Relaxed surfaces of Cu3Ag4 (R-3m)

Miller indices refer to the conventional cell with roughly a = 2.8 Å, c = 47.0 Å. A slab's termination, or an adsorbate's site, needn't be the most stable one. Unless it was free, the lattice is the bulk crystal's, which may come from another functional.

A (0001) slab (4 Ag and 3 Cu atoms), relaxed in r2SCAN:
7
Lattice="2.7872 0 0 -1.3936 2.4138 0 0 0 27.4967" pbc="T T F"
Ag 0 0 7.244
Ag 0 1.609 9.694
Cu 1.394 0.805 11.864
Cu 0 0 13.748
Cu 0 1.609 15.633
Ag 1.394 0.805 17.803
Ag 0 0 20.252

A (0001) slab with O added as an adsorbate (16 Ag, 12 Cu and 1 O atoms), relaxed in r2SCAN with the first 20 atoms held:
29
Lattice="5.5743 0 0 -2.7872 4.8275 0 0 0 27.4967" pbc="T T F"
Ag 0 0 5.994
Ag 2.787 0 5.994
Ag -1.394 2.414 5.994
Ag 1.394 2.414 5.994
Ag 0 1.609 8.444
Ag 2.787 1.609 8.444
Ag -1.394 4.023 8.444
Ag 1.394 4.023 8.444
Cu 1.394 0.805 10.614
Cu 4.181 0.805 10.614
Cu 0 3.218 10.614
Cu 2.787 3.218 10.614
Cu 0 0 12.498
Cu 2.787 0 12.498
Cu -1.394 2.414 12.498
Cu 1.394 2.414 12.498
Cu 0 1.609 14.383
Cu 2.787 1.609 14.383
Cu -1.394 4.023 14.383
Cu 1.394 4.023 14.383
Ag 1.394 0.802 16.532
Ag -0.003 3.22 16.532
Ag 2.79 3.22 16.532
Ag 4.181 0.805 16.647
Ag 1.394 2.414 18.896
Ag 2.829 0.024 19.042
Ag 5.533 0.024 19.041
Ag 4.181 2.366 19.041
O -1.394 4.023 20.34

A (0001) slab with O added as an adsorbate (16 Ag, 12 Cu and 1 O atoms), relaxed in r2SCAN with the first 20 atoms held:
29
Lattice="5.5743 0 0 -2.7872 4.8275 0 0 0 27.4967" pbc="T T F"
Ag 0 0 5.994
Ag 2.787 0 5.994
Ag -1.394 2.414 5.994
Ag 1.394 2.414 5.994
Ag 0 1.609 8.444
Ag 2.787 1.609 8.444
Ag -1.394 4.023 8.444
Ag 1.394 4.023 8.444
Cu 1.394 0.805 10.614
Cu 4.181 0.805 10.614
Cu 0 3.218 10.614
Cu 2.787 3.218 10.614
Cu 0 0 12.498
Cu 2.787 0 12.498
Cu -1.394 2.414 12.498
Cu 1.394 2.414 12.498
Cu 0 1.609 14.383
Cu 2.787 1.609 14.383
Cu -1.394 4.023 14.383
Cu 1.394 4.023 14.383
Ag 1.394 0.805 16.529
Ag 4.181 0.798 16.567
Ag 0.005 3.221 16.567
Ag 2.782 3.221 16.567
Ag -1.394 2.414 18.953
Ag 1.394 2.458 19.029
Ag 0.038 4.806 19.029
Ag 2.749 4.806 19.029
O 1.394 0.805 20.351

A (0001) slab with OH added as an adsorbate (16 Ag, 12 Cu, 1 H and 1 O atoms), relaxed in r2SCAN with the first 20 atoms held:
30
Lattice="5.5743 0 0 -2.7872 4.8275 0 0 0 27.4967" pbc="T T F"
Ag 0 0 5.994
Ag 2.787 0 5.994
Ag -1.394 2.414 5.994
Ag 1.394 2.414 5.994
Ag 0 1.609 8.444
Ag 2.787 1.609 8.444
Ag -1.394 4.023 8.444
Ag 1.394 4.023 8.444
Cu 1.394 0.805 10.614
Cu 4.181 0.805 10.614
Cu 0 3.218 10.614
Cu 2.787 3.218 10.614
Cu 0 0 12.498
Cu 2.787 0 12.498
Cu -1.394 2.414 12.498
Cu 1.394 2.414 12.498
Cu 0 1.609 14.383
Cu 2.787 1.609 14.383
Cu -1.394 4.023 14.383
Cu 1.394 4.023 14.383
Ag 1.394 0.797 16.539
Ag -0.007 3.223 16.539
Ag 2.794 3.223 16.539
Ag 4.181 0.805 16.643
Ag 1.394 2.414 18.886
Ag 2.812 0.015 19.031
Ag 5.549 0.015 19.031
Ag 4.181 2.385 19.032
O -1.394 4.025 20.637
H -1.394 4.037 21.598

A (0001) slab with OH added as an adsorbate (16 Ag, 12 Cu, 1 H and 1 O atoms), relaxed in r2SCAN with the first 20 atoms held:
30
Lattice="5.5743 0 0 -2.7872 4.8275 0 0 0 27.4967" pbc="T T F"
Ag 0 0 5.994
Ag 2.787 0 5.994
Ag -1.394 2.414 5.994
Ag 1.394 2.414 5.994
Ag 0 1.609 8.444
Ag 2.787 1.609 8.444
Ag -1.394 4.023 8.444
Ag 1.394 4.023 8.444
Cu 1.394 0.805 10.614
Cu 4.181 0.805 10.614
Cu 0 3.218 10.614
Cu 2.787 3.218 10.614
Cu 0 0 12.498
Cu 2.787 0 12.498
Cu -1.394 2.414 12.498
Cu 1.394 2.414 12.498
Cu 0 1.609 14.383
Cu 2.787 1.609 14.383
Cu -1.394 4.023 14.383
Cu 1.394 4.023 14.383
Ag 1.394 0.805 16.542
Ag 4.181 0.799 16.568
Ag 0.005 3.221 16.568
Ag 2.782 3.221 16.568
Ag -1.394 2.414 18.929
Ag 1.394 2.441 19.011
Ag 0.024 4.814 19.011
Ag 2.763 4.814 19.011
O 1.394 0.805 20.628
H 1.394 0.805 21.589
